Relaxed crystal structures

CsLiHgSe2 (I-4m2), relaxed in r2SCAN:
{"group": "I-4m2", "cell": {"a": 4.418, "c": 14.787}, "sites": [["Cs", "2a", 0, 0, 0], ["Hg", "2c", 0, 0.5, 0.25], ["Li", "2d", 0, 0.5, 0.75], ["Se", "4e", 0, 0, 0.3546]]}

CsLiHgS2 (I-4m2), relaxed in r2SCAN:
{"group": "I-4m2", "cell": {"a": 4.269, "c": 14.283}, "sites": [["Cs", "2a", 0, 0, 0], ["Hg", "2c", 0, 0.5, 0.25], ["Li", "2d", 0, 0.5, 0.75], ["S", "4e", 0, 0, 0.3511]]}

CsLiHgS2 (Cmme), relaxed in r2SCAN:
{"group": "Cmme", "cell": {"a": 14.193, "b": 6.188, "c": 5.962}, "sites": [["Hg", "4a", 0.25, 0, 0], ["Li", "4b", 0.25, 0, 0.5], ["Cs", "4g", 0, 0.25, 0.2406], ["S", "8n", 0.3491, 0.25, 0.2644]]}

CsLi3Hg2S4 (I-4m2), relaxed in r2SCAN:
{"group": "I-4m2", "cell": {"a": 4.223, "c": 25.904}, "sites": [["Cs", "2b", 0, 0, 0.5], ["Li", "2c", 0, 0.5, 0.25], ["Li", "4f", 0, 0.5, 0.3657], ["Hg", "4f", 0, 0.5, 0.642], ["S", "4e", 0, 0, 0.3034], ["S", "4e", 0, 0, 0.0831]]}

CsLiHg2S3 (P2221), relaxed in r2SCAN:
{"group": "P222_1", "cell": {"a": 6.036, "b": 10.105, "c": 6.031}, "sites": [["Cs", "2a", 0.7401, 0, 0], ["S", "2b", 0.7662, 0.5, 0], ["Li", "2c", 0, 0.6597, 0.25], ["Hg", "2c", 0, 0.331, 0.25], ["Hg", "2d", 0.5, 0.6479, 0.25], ["S", "4e", 0.2408, 0.7905, 0.0196]]}

CsHg2AlS4 (C2221), relaxed in r2SCAN:
{"group": "C222_1", "cell": {"a": 5.685, "b": 26.075, "c": 5.689}, "sites": [["Cs", "4a", 0.2393, 0, 0], ["Hg", "4b", 0, 0.2507, 0.25], ["Hg", "4b", 0, 0.8722, 0.25], ["Al", "4b", 0, 0.6385, 0.25], ["S", "8c", 0.268, 0.8098, 0.9795], ["S", "8c", 0.2807, 0.9139, 0.5276]]}

Cs2Li2Hg3S5 (Cm), relaxed in r2SCAN:
{"group": "Cm", "cell": {"a": 13.678, "b": 4.223, "c": 11.222, "beta": 97.26}, "sites": [["Cs", "2a", 0.572, 0, 0.252], ["Cs", "2a", 0.8236, 0, 0.4659], ["Li", "2a", 0.8857, 0, 0.8098], ["Li", "2a", 0.5563, 0, 0.6056], ["Hg", "2a", 0.8158, 0, 0.0928], ["Hg", "2a", 0.5292, 0, 0.9028], ["Hg", "2a", 0.2105, 0, 0.7253], ["S", "2a", 0.2894, 0, 0.2056], ["S", "2a", -0.0122, 0, 0.0137], ["S", "2a", 0.7094, 0, 0.8621], ["S", "2a", 0.4078, 0, 0.7048], ["S", "2a", 0.1096, 0, 0.5256]]}
